Relaxed crystal structures

Sm2TcAl3 (P63/mmc), relaxed in r2SCAN:
{"group": "P6_3/mmc", "cell": {"a": 5.596, "c": 8.936}, "sites": [["Sm", "4f", "1/3", "2/3", 0.0508], ["Tc", "2a", 0, 0, 0], ["Al", "6h", 0.8403, 0.6806, 0.25]]}

NbTcAl (P4/nmm), relaxed in r2SCAN:
{"group": "P4/nmm", "origin": 2, "cell": {"a": 3.197, "c": 9.071}, "sites": [["Nb", "2c", 0.25, 0.25, 0.0994], ["Tc", "2c", 0.25, 0.25, 0.7391], ["Al", "2c", 0.25, 0.25, 0.418]]}

NbTcAl (Amm2), relaxed in r2SCAN:
{"group": "Amm2", "cell": {"a": 8.403, "b": 5.134, "c": 8.764}, "sites": [["Nb", "4c", 0.1933, 0, 0.333], ["Nb", "4c", 0.3131, 0, 0.662], ["Al", "4c", 0.2465, 0, -0.0078], ["Al", "4d", 0, 0.2568, 0.0819], ["Tc", "2a", 0, 0, 0.8273], ["Tc", "2b", 0.5, 0, 0.1635], ["Tc", "4e", 0.5, 0.254, 0.9092]]}

TcCuAl2 (P4/mmm), relaxed in r2SCAN:
{"group": "P4/mmm", "cell": {"a": 4.076, "c": 3.194}, "sites": [["Tc", "1a", 0, 0, 0], ["Cu", "1c", 0.5, 0.5, 0], ["Al", "2e", 0, 0.5, 0.5]]}

TcCuAl2 (Fm-3m), relaxed in r2SCAN:
{"group": "Fm-3m", "cell": {"a": 5.966}, "sites": [["Al", "8c", 0.25, 0.25, 0.25], ["Tc", "4a", 0, 0, 0], ["Cu", "4b", 0.5, 0.5, 0.5]]}

VTcAl (I4mm), relaxed in r2SCAN:
{"group": "I4mm", "cell": {"a": 3.099, "c": 8.786}, "sites": [["V", "2a", 0, 0, 0], ["Tc", "2a", 0, 0, 0.3556], ["Al", "2a", 0, 0, 0.682]]}

TcIr3Al4 (Pmmm), relaxed in r2SCAN:
{"group": "Pmmm", "cell": {"a": 2.968, "b": 4.263, "c": 8.529}, "sites": [["Tc", "1a", 0, 0, 0], ["Ir", "1c", 0, 0, 0.5], ["Ir", "2r", 0, 0.5, 0.2538], ["Al", "1f", 0.5, 0.5, 0], ["Al", "1h", 0.5, 0.5, 0.5], ["Al", "2s", 0.5, 0, 0.2496]]}

VTcAl (P-3m1), relaxed in r2SCAN:
{"group": "P-3m1", "cell": {"a": 4.297, "c": 5.227}, "sites": [["V", "1a", 0, 0, 0], ["V", "1b", 0, 0, 0.5], ["Al", "2d", "1/3", "2/3", 0.1881], ["Tc", "2d", "1/3", "2/3", 0.6814]]}
